Relaxed structures from a DFT study of N on Al's site in AlN (P63mc)

They can include metastable forms, forms that only their symmetry keeps from distorting, and reference structures, such as a clean host or a free molecule. Many lattices were held, and may come from another functional. Learned potentials proposed many of the starting structures, and made any amorphous part.

A supercell with the defect (79 Al and 81 N atoms), relaxed in r2SCAN:
160
Lattice="-12.4285 0 0 6.2142 -5.3817 9.9579 -1.5536 13.4542 0" pbc="T T T"
Al -12.427 1.686 0.028
Al -9.256 1.76 0.036
Al -6.186 1.817 0.002
Al -3.103 1.786 0
Al -1.533 4.446 0
Al -10.863 4.459 0.003
Al -4.655 4.483 0.002
Al -3.115 7.145 0
Al -12.437 7.165 0
Al -10.972 9.914 0.029
Al -7.797 9.887 0.005
Al -9.338 12.635 0.043
Al -6.248 12.564 0
N -11.639 13.011 0.306
N -10.727 -0.812 1.653
N -7.723 -0.878 1.928
N -4.654 -0.89 1.906
N -1.565 -0.883 1.875
N -9.28 1.826 1.92
N -6.195 1.808 1.905
N -3.1 1.799 1.903
N 0.017 1.775 1.909
N -10.869 4.481 1.901
N -7.758 4.496 1.896
N -4.654 4.488 1.901
N -1.546 4.473 1.901
N -9.329 7.187 1.894
N -6.216 7.178 1.895
N -3.107 7.166 1.902
N -0.002 7.172 1.899
N -1.55 9.847 1.876
N -10.884 9.888 1.91
N -7.77 9.873 1.904
N -4.662 9.865 1.892
Al -1.529 11.674 2.272
Al -10.831 0.949 2.482
Al -7.737 0.915 2.515
Al -4.649 0.901 2.498
Al -1.554 0.892 2.488
Al -9.306 3.611 2.5
Al -6.205 3.601 2.499
Al -3.106 3.59 2.498
Al 0.006 3.584 2.489
Al -10.878 6.279 2.488
Al -7.772 6.289 2.484
Al -4.663 6.281 2.491
Al -1.555 6.273 2.49
Al -9.321 8.977 2.49
Al -6.213 8.971 2.485
Al -3.108 8.968 2.477
Al -0.008 8.966 2.483
Al -10.81 11.67 2.486
Al -7.741 11.659 2.507
Al -4.652 11.658 2.479
N 0.049 -1.763 4.254
N -9.315 -1.78 4.369
N -6.2 -1.804 4.41
N -3.095 -1.8 4.386
N -7.752 0.9 4.406
N -4.653 0.897 4.399
N -1.552 0.904 4.386
N 1.567 0.892 4.365
N -9.323 3.59 4.392
N -6.209 3.596 4.4
N -3.115 3.596 4.403
N -0.002 3.586 4.388
N -7.781 6.278 4.376
N -4.668 6.285 4.392
N -1.563 6.28 4.393
N 1.545 6.279 4.385
N -9.316 8.976 4.39
N -6.212 8.965 4.387
N -3.104 8.976 4.384
N 0.008 8.97 4.377
Al -1.524 -0.902 4.929
Al -1.541 9.895 4.92
Al -7.75 -0.897 4.987
Al -4.644 -0.899 4.988
Al 1.561 -0.895 4.966
Al -9.31 1.797 4.982
Al -6.202 1.802 4.993
Al -3.105 1.8 4.988
Al 0.004 1.793 4.972
Al -7.772 4.49 4.988
Al -4.665 4.502 5.001
Al -1.556 4.488 4.986
Al 1.551 4.487 4.983
Al -9.33 7.174 4.982
Al -6.233 7.168 4.973
Al -3.116 7.181 4.984
Al -0.008 7.178 4.978
Al -7.756 9.853 4.998
Al -4.662 9.86 4.981
Al 1.556 9.868 4.97
N 0.005 -3.568 6.834
N -1.545 -0.906 6.848
N -6.188 -3.622 6.918
N -3.122 -3.612 6.894
N 3.112 -3.585 6.868
N -7.752 -0.916 6.886
N -4.652 -0.905 6.888
N 1.559 -0.9 6.861
N -6.21 1.793 6.888
N -3.113 1.807 6.89
N -0.001 1.789 6.871
N 3.106 1.779 6.874
N -7.781 4.467 6.869
N -4.679 4.522 6.921
N -1.568 4.49 6.887
N 1.54 4.479 6.879
N -9.348 7.174 6.865
N -6.261 7.151 6.861
N -3.142 7.179 6.895
N -0.025 7.18 6.875
Al -6.196 -1.822 7.481
Al -3.098 -1.81 7.465
Al 0.005 -1.79 7.461
Al 3.112 -1.799 7.468
Al -7.765 0.886 7.47
Al -4.661 0.892 7.475
Al -1.558 0.894 7.457
Al 1.552 0.893 7.468
Al -6.235 3.592 7.477
Al -3.127 3.609 7.483
Al -0.014 3.588 7.47
Al 3.096 3.58 7.473
Al -7.808 6.259 7.537
Al -4.729 6.327 7.485
Al -1.579 6.287 7.477
Al 1.534 6.277 7.472
Al -6.205 8.889 7.485
Al -3.09 8.983 7.455
Al -0.003 8.976 7.453
Al 3.102 8.951 7.47
N -1.501 -4.45 9.348
N 4.481 6.175 9.344
N 1.556 -4.476 9.359
N 4.649 -4.502 9.366
N -6.179 -1.878 9.384
N -3.099 -1.826 9.369
N 0.005 -1.78 9.361
N 3.112 -1.801 9.367
N -4.667 0.88 9.374
N -1.576 0.905 9.361
N 1.539 0.883 9.364
N 4.665 0.862 9.37
N 3.064 3.529 9.364
N -6.24 3.575 9.371
N -3.171 3.648 9.385
N -0.037 3.588 9.368
N -1.611 6.3 9.378
N 1.477 6.272 9.364
N -4.575 -4.671 9.457
N -4.788 6.441 9.456
Al 1.537 4.478 9.944
Al 4.612 4.479 9.922
Al 3.078 7.137 9.921
Al -1.555 -0.893 9.955
Al -3.132 1.818 9.953
Al -0.012 1.794 9.953
